Relaxed structures: Pmc21 ScAlN2(010) [wurtzite (10-10)] on Cmc21 Si2N2O(110)

3 cells of ScAlN2(010) on 2 of Si2N2O(110), with [001] along [001]; the film is strained by +4.7% and −1.7% in the plane and −1.5% along its normal. The learned potential PET-MAD placed the film on the substrate, for up to three pairs of terminations. DFT then relaxed up to 6 Å on each side of the interface, with the rest of the substrate held and the rest of the film rigid, and the same atoms of each slab alone.

The interface (24 Al, 80 N, 16 O, 24 Sc and 32 Si atoms), relaxed in r2SCAN+rVV10:
176
Lattice="4.8488 0 0 0 10.4348 0 0 0 53.76" pbc="T T F"
N 0.728 2.259 6.907
N 0.728 7.476 6.907
Si 2.231 2.621 7.323
Si 2.231 7.838 7.323
O 2.815 4.103 7.433
O 2.815 9.321 7.433
N 3.181 1.462 8.065
N 3.181 6.679 8.065
Si 0.028 1.683 8.307
Si 0.028 6.901 8.307
Si 2.426 0.007 8.586
Si 2.426 5.224 8.586
N 0.745 0.19 8.874
N 0.745 5.407 8.874
O 0.22 2.77 9.541
O 0.22 7.987 9.541
Si 4.846 4.314 9.992
Si 4.846 9.531 9.992
N 3.168 4.71 10.05
N 3.168 9.927 10.05
N 0.747 4.506 11.53
N 0.747 9.723 11.53
Si 2.42 4.879 11.594
Si 2.42 10.097 11.594
O 2.679 1.174 12.124
O 2.679 6.391 12.124
N 3.174 3.775 12.685
N 3.174 8.992 12.685
Si 4.848 4.005 13.001
Si 4.848 9.223 13.001
Si 2.423 2.328 13.239
Si 2.423 7.545 13.239
N 0.749 2.558 13.555
N 0.749 7.776 13.555
O 0.255 5.16 14.115
O 0.255 10.377 14.115
Si 4.848 1.455 14.65
N 3.174 1.84 14.716
Si 4.848 6.672 14.65
N 3.174 7.058 14.716
N 0.749 1.605 16.192
N 0.749 6.823 16.192
Si 2.423 1.991 16.258
Si 2.423 7.208 16.258
O 2.679 3.503 16.793
O 2.679 8.721 16.793
N 3.174 0.887 17.353
N 3.174 6.105 17.353
Si 4.848 1.118 17.669
Si 4.848 6.335 17.669
Si 2.423 4.658 17.907
Si 2.423 9.875 17.907
N 0.749 4.888 18.223
N 0.749 10.106 18.223
O 0.255 2.272 18.784
O 0.255 7.489 18.784
Si 0.005 3.776 19.346
Si 4.838 9.006 19.289
N 3.172 4.142 19.398
N 3.176 9.421 19.379
N 0.75 9.195 20.798
N 0.755 3.904 20.916
Si 2.428 4.348 20.944
Si 2.404 9.628 20.902
O 2.612 5.917 21.31
O 2.591 0.726 21.435
N 3.152 8.518 21.99
N 3.182 3.322 22.154
Si 4.835 8.711 22.24
Si 0.032 3.537 22.462
Si 2.401 7.03 22.481
Si 2.431 1.814 22.644
N 0.738 7.302 22.822
N 0.783 2.101 23.118
O 0.312 9.886 23.299
O 0.36 4.763 23.518
N 3.134 6.498 23.899
Si 4.808 6.307 23.985
Si 4.826 0.843 24.059
N 3.178 1.288 24.083
N 0.37 0.282 25.718
Sc 2.466 3.376 25.668
N 0.369 6.75 25.665
Sc 2.545 0.17 25.774
Sc 2.539 6.85 25.807
N 0.488 3.427 26.08
Al 4.847 8.71 26.537
N 2.989 8.736 26.649
Al 4.837 1.846 26.849
Al 0 5.071 26.751
N 2.966 5.109 26.797
N 2.952 1.774 26.923
N 0.566 8.692 28.304
N 0.54 5.258 28.535
Al 2.452 8.7 28.482
N 0.529 1.694 28.626
Al 2.426 5.197 28.575
Al 2.411 1.735 28.669
N 2.793 6.988 29.419
Sc 0.114 3.493 29.532
N 2.778 3.488 29.499
Sc 0.13 6.995 29.477
Sc 0.119 10.369 29.507
N 2.786 10.378 29.461
N 0.359 3.476 31.63
Sc 2.546 3.474 31.585
N 0.359 6.954 31.63
Sc 2.546 6.952 31.585
N 0.359 10.433 31.63
Sc 2.546 10.43 31.585
Al 0.011 1.732 32.513
Al 0.011 5.21 32.513
Al 0.011 8.688 32.513
N 2.976 1.734 32.612
N 2.976 5.212 32.612
N 2.976 8.69 32.612
N 0.551 1.735 34.298
N 0.551 5.213 34.298
N 0.551 8.692 34.298
Al 2.436 1.731 34.397
Al 2.436 5.21 34.397
Al 2.436 8.688 34.397
N 2.782 0 35.281
Sc 0.123 3.474 35.326
N 2.782 3.478 35.281
Sc 0.123 6.952 35.326
N 2.782 6.956 35.281
Sc 0.123 10.431 35.326
Sc 2.546 3.474 37.414
Sc 2.546 6.952 37.414
Sc 2.546 10.43 37.414
N 0.359 3.476 37.46
N 0.359 6.954 37.46
N 0.359 10.433 37.46
Al 0.011 1.732 38.342
Al 0.011 5.21 38.342
Al 0.011 8.688 38.342
N 2.976 1.734 38.441
N 2.976 5.212 38.441
N 2.976 8.69 38.441
N 0.551 1.735 40.127
N 0.551 5.213 40.127
N 0.551 8.692 40.127
Al 2.436 1.731 40.227
Al 2.436 5.21 40.227
Al 2.436 8.688 40.227
N 2.782 0 41.11
N 2.782 3.478 41.11
N 2.782 6.956 41.11
Sc 0.123 3.474 41.155
Sc 0.123 6.952 41.155
Sc 0.123 10.431 41.155
Sc 2.551 3.477 43.239
Sc 2.551 6.955 43.239
Sc 2.551 10.433 43.239
N 0.358 3.476 43.283
N 0.358 6.954 43.283
N 0.358 10.433 43.283
Al 0.008 1.737 44.134
Al 0.008 5.216 44.134
Al 0.008 8.694 44.134
N 2.977 1.738 44.233
N 2.977 5.216 44.233
N 2.977 8.694 44.233
N 0.558 1.736 45.933
N 0.558 5.214 45.933
N 0.558 8.692 45.933
Al 2.478 1.736 46.059
Al 2.478 5.215 46.059
Al 2.478 8.693 46.059
N 2.862 3.475 46.843
N 2.862 6.953 46.843
N 2.862 10.431 46.843
Sc 0.076 3.475 46.858
Sc 0.076 6.954 46.858
Sc 0.076 10.432 46.858

The strained slab of Pmc21 ScAlN2(010) [wurtzite (10-10)] alone (24 Al, 48 N and 24 Sc atoms), relaxed in r2SCAN+rVV10:
96
Lattice="4.8488 0 0 0 10.4348 0 0 0 34.56" pbc="T T F"
N 0.448 0.007 6.807
Sc 2.509 0.007 6.766
N 0.448 3.486 6.806
Sc 2.509 3.486 6.766
N 0.448 6.964 6.806
Sc 2.509 6.964 6.766
Al 0.054 1.747 7.587
Al 0.054 5.225 7.587
Al 0.054 8.703 7.587
N 2.982 1.746 7.705
N 2.982 5.225 7.705
N 2.982 8.703 7.705
N 0.553 1.746 9.411
N 0.553 5.225 9.411
N 0.553 8.703 9.411
Al 2.433 1.746 9.51
Al 2.433 5.225 9.51
Al 2.433 8.703 9.51
Sc 0.129 0.007 10.412
N 2.793 0.007 10.367
Sc 0.129 3.486 10.412
N 2.792 3.486 10.367
Sc 0.129 6.964 10.412
N 2.793 6.964 10.367
N 0.366 0.008 12.541
Sc 2.552 0.006 12.496
N 0.366 3.486 12.541
Sc 2.552 3.484 12.496
N 0.366 6.965 12.541
Sc 2.552 6.962 12.496
Al 0.017 1.742 13.424
Al 0.017 5.221 13.424
Al 0.017 8.699 13.424
N 2.982 1.744 13.522
N 2.982 5.222 13.522
N 2.982 8.701 13.522
N 0.557 1.745 15.209
N 0.557 5.224 15.209
N 0.557 8.702 15.209
Al 2.443 1.742 15.308
Al 2.443 5.22 15.308
Al 2.443 8.698 15.308
Sc 0.129 0.006 16.236
N 2.789 0.01 16.192
Sc 0.129 3.484 16.236
N 2.789 3.488 16.192
Sc 0.129 6.963 16.236
N 2.789 6.966 16.192
Sc 2.552 0.006 18.325
Sc 2.552 3.484 18.325
Sc 2.552 6.962 18.325
N 0.366 0.008 18.37
N 0.366 3.486 18.37
N 0.366 6.965 18.37
Al 0.017 1.742 19.253
Al 0.017 5.221 19.253
Al 0.017 8.699 19.253
N 2.982 1.744 19.352
N 2.982 5.222 19.352
N 2.982 8.701 19.352
N 0.557 1.745 21.038
N 0.557 5.224 21.038
N 0.557 8.702 21.038
Al 2.443 1.742 21.137
Al 2.443 5.22 21.137
Al 2.443 8.698 21.137
N 2.789 0.01 22.021
N 2.789 3.488 22.021
N 2.789 6.966 22.021
Sc 0.129 0.006 22.066
Sc 0.129 3.484 22.066
Sc 0.129 6.963 22.066
Sc 2.557 0.009 24.15
Sc 2.557 3.487 24.15
Sc 2.557 6.965 24.15
N 0.364 0.008 24.193
N 0.364 3.486 24.193
N 0.364 6.965 24.193
Al 0.015 1.748 25.044
Al 0.015 5.226 25.044
Al 0.015 8.704 25.044
N 2.983 1.748 25.144
N 2.983 5.226 25.144
N 2.983 8.704 25.144
N 0.564 1.746 26.843
N 0.564 5.224 26.843
N 0.564 8.703 26.843
Al 2.485 1.747 26.97
Al 2.485 5.225 26.97
Al 2.485 8.703 26.97
Sc 0.083 0.007 27.769
N 2.869 0.007 27.754
Sc 0.083 3.486 27.769
N 2.869 3.485 27.754
Sc 0.083 6.964 27.769
N 2.869 6.963 27.754
